Relaxed crystal structures

InGaS3 (R3m), relaxed in r2SCAN:
{"group": "R3m", "cell": {"a": 3.762, "c": 27.785}, "sites": [["S", "3a", 0, 0, 0], ["Ga", "3a", 0, 0, 0.7002], ["S", "3a", 0, 0, 0.7799], ["In", "3a", 0, 0, 0.5051], ["S", "3a", 0, 0, 0.2179]]}

GaSi8P (R3m), relaxed in r2SCAN:
{"group": "R3m", "cell": {"a": 3.85, "c": 47.205}, "sites": [["Ga", "3a", 0, 0, 0], ["Si", "3a", 0, 0, 0.0511], ["Si", "3a", 0, 0, 0.401], ["Si", "3a", 0, 0, 0.451], ["Si", "3a", 0, 0, 0.801], ["Si", "3a", 0, 0, 0.8509], ["Si", "3a", 0, 0, 0.2009], ["Si", "3a", 0, 0, 0.2508], ["Si", "3a", 0, 0, 0.6007], ["P", "3a", 0, 0, 0.6486]]}

ZnAuGaO3 (R3m), relaxed in r2SCAN:
{"group": "R3m", "cell": {"a": 3.068, "c": 26.474}, "sites": [["Au", "3a", 0, 0, 0], ["O", "3a", 0, 0, 0.0791], ["Ga", "3a", 0, 0, 0.7816], ["O", "3a", 0, 0, 0.4861], ["Zn", "3a", 0, 0, 0.5599], ["O", "3a", 0, 0, 0.9213]]}

AuGa2O4H (R-3m), relaxed in r2SCAN:
{"group": "R-3m", "cell": {"a": 2.993, "c": 31.71}, "sites": [["Au", "3a", 0, 0, 0], ["Ga", "6c", 0, 0, 0.2362], ["O", "6c", 0, 0, 0.066], ["O", "6c", 0, 0, 0.462], ["H", "3b", 0, 0, 0.5]]}

AgAuGa2O4 (R3m), relaxed in r2SCAN:
{"group": "R3m", "cell": {"a": 2.993, "c": 74.229}, "sites": [["Au", "3a", 0, 0, 0], ["O", "3a", 0, 0, 0.0282], ["Ga", "3a", 0, 0, 0.7082], ["O", "3a", 0, 0, 0.3884], ["Ag", "3a", 0, 0, 0.4167], ["O", "3a", 0, 0, 0.445], ["Ga", "3a", 0, 0, 0.1251], ["O", "3a", 0, 0, 0.8051], ["Au", "3a", 0, 0, 0.8333], ["O", "3a", 0, 0, 0.8615], ["Ga", "3a", 0, 0, 0.5415], ["O", "3a", 0, 0, 0.2217], ["Ag", "3a", 0, 0, 0.25], ["O", "3a", 0, 0, 0.2783], ["Ga", "3a", 0, 0, 0.6251], ["O", "3a", 0, 0, 0.9718]]}

Ag3Au2Ga5O10 (R3m), relaxed in r2SCAN:
{"group": "R3m", "cell": {"a": 2.991, "c": 92.858}, "sites": [["Ag", "3a", 0, 0, 0], ["O", "3a", 0, 0, 0.0226], ["Ga", "3a", 0, 0, 0.3667], ["O", "3a", 0, 0, 0.7108], ["Au", "3a", 0, 0, 0.7333], ["O", "3a", 0, 0, 0.7558], ["Ga", "3a", 0, 0, 0.0999], ["O", "3a", 0, 0, 0.444], ["Ag", "3a", 0, 0, 0.4666], ["O", "3a", 0, 0, 0.4892], ["Ga", "3a", 0, 0, 0.8333], ["O", "3a", 0, 0, 0.1774], ["Ag", "3a", 0, 0, 0.2001], ["O", "3a", 0, 0, 0.2227], ["Ga", "3a", 0, 0, 0.9001], ["O", "3a", 0, 0, 0.5775], ["Au", "3a", 0, 0, 0.6], ["O", "3a", 0, 0, 0.6226], ["Ga", "3a", 0, 0, 0.2999], ["O", "3a", 0, 0, 0.9774]]}
